Relaxed point defects in MnIr (P4/mmm)

Each is one defect in a periodic cell, named by the atoms that it adds and removes. Nearby atoms may have rearranged, and its site needn't be the most stable one. Unless it was free, the lattice is the bulk crystal's, which may come from another functional.

One Mn vacancy (Ir32Mn31, net moment 4.3 μB), relaxed in r2SCAN:
63
Lattice="-5.4781 -5.4781 7.2252 -5.4781 5.4781 7.2252 -21.9124 0 14.4505" pbc="T T T"
Mn -2.739 -2.739 3.613
Mn -5.478 0 3.613
Mn -2.739 2.739 3.613
Ir -6.843 -1.373 5.423
Ir -4.113 -1.373 5.423
Ir -6.843 1.373 5.423
Ir -4.113 1.373 5.423
Mn -8.2 -2.756 7.225
Mn -5.478 -2.808 7.225
Mn -10.956 0 7.225
Mn -8.212 0 7.225
Mn -5.478 0 7.225
Mn -8.2 2.756 7.225
Mn -5.478 2.808 7.225
Ir -9.584 -1.372 9.021
Ir -9.584 1.372 9.021
Mn -13.695 -2.739 10.838
Mn -10.956 -2.743 10.827
Mn -16.434 0 10.838
Mn -13.699 0 10.827
Mn -10.956 0 10.824
Mn -8.213 0 10.827
Mn -13.695 2.739 10.838
Mn -10.956 2.743 10.827
Ir -17.808 -1.365 12.648
Ir -15.061 -1.365 12.648
Ir -12.312 -1.356 12.627
Ir -9.6 -1.356 12.627
Ir -17.808 1.365 12.648
Ir -15.061 1.365 12.648
Ir -12.312 1.356 12.627
Ir -9.6 1.356 12.627
Ir -15.062 -4.106 12.654
Ir -15.062 4.106 12.654
Mn -19.19 -2.722 14.45
Mn -16.434 -2.734 14.45
Mn -19.243 0 14.45
Mn -16.434 0 14.45
Mn -13.626 0 14.45
Mn -19.19 2.722 14.45
Mn -16.434 2.734 14.45
Ir -17.806 -4.106 16.247
Ir -17.806 4.106 16.247
Ir -23.268 -1.356 16.274
Ir -20.556 -1.356 16.274
Ir -17.808 -1.365 16.253
Ir -15.061 -1.365 16.253
Ir -23.268 1.356 16.274
Ir -20.556 1.356 16.274
Ir -17.808 1.365 16.253
Ir -15.061 1.365 16.253
Mn -21.912 -2.743 18.074
Mn -24.655 0 18.074
Mn -21.912 0 18.077
Mn -19.17 0 18.074
Mn -21.912 2.743 18.074
Ir -23.284 -1.372 19.88
Ir -23.284 1.372 19.88
Mn -24.657 0 21.676
Ir -28.756 -1.373 23.478
Ir -26.025 -1.373 23.478
Ir -28.756 1.373 23.478
Ir -26.025 1.373 23.478

One Ir vacancy (Ir31Mn32), relaxed in r2SCAN:
63
Lattice="-5.4781 -5.4781 7.2252 -5.4781 5.4781 7.2252 -21.9124 0 14.4505" pbc="T T T"
Mn -5.47 -0.011 3.621
Mn -2.747 -0.011 3.621
Ir -6.848 -1.37 5.419
Ir -4.109 1.37 5.419
Mn -8.22 0.003 7.217
Mn -5.489 0.008 7.217
Mn -5.489 2.731 7.217
Ir -9.587 -4.109 9.032
Ir -6.876 -4.109 9.032
Ir -9.587 -1.357 9.032
Ir -12.313 1.37 9.032
Ir -9.587 1.37 9.032
Ir -6.86 1.369 9.032
Ir -9.587 4.096 9.032
Mn -10.948 -2.728 10.846
Mn -8.225 -2.728 10.846
Mn -13.685 0.008 10.846
Mn -10.953 0.003 10.846
Mn -13.685 2.731 10.846
Mn -10.953 2.736 10.846
Ir -12.335 -4.109 12.625
Ir -17.804 -1.37 12.644
Ir -15.065 -1.379 12.625
Ir -12.326 -1.37 12.644
Ir -15.065 1.37 12.644
Ir -17.813 1.37 12.663
Ir -12.316 1.37 12.663
Mn -16.432 -2.742 14.442
Mn -13.698 -2.742 14.442
Mn -16.426 -0.011 14.442
Mn -13.704 -0.011 14.442
Mn -16.426 2.75 14.442
Mn -13.704 2.75 14.442
Mn -21.904 0.008 14.493
Mn -19.182 0.008 14.493
Mn -19.182 2.731 14.493
Ir -20.543 -4.109 16.257
Ir -23.27 -1.357 16.257
Ir -20.543 -1.398 16.257
Ir -17.817 -1.357 16.257
Ir -17.776 1.37 16.257
Ir -17.816 4.096 16.257
Mn -21.904 0.008 18.02
Mn -19.182 0.008 18.02
Mn -21.904 2.731 18.02
Mn -19.182 2.731 18.02
Mn -21.923 -5.47 18.072
Mn -24.654 -2.742 18.072
Mn -21.923 -2.747 18.072
Ir -20.543 1.37 19.821
Ir -26.021 -4.109 19.918
Ir -26.021 -1.379 19.888
Ir -23.282 -1.37 19.869
Ir -20.543 -1.36 19.851
Ir -23.273 1.37 19.851
Ir -26.021 4.118 19.888
Mn -27.382 -2.747 21.719
Mn -24.641 0.008 21.667
Mn -21.91 0.003 21.667
Mn -24.641 2.731 21.667
Ir -28.747 -1.382 23.482
Ir -26.021 -1.342 23.482
Mn -30.132 0.003 25.297
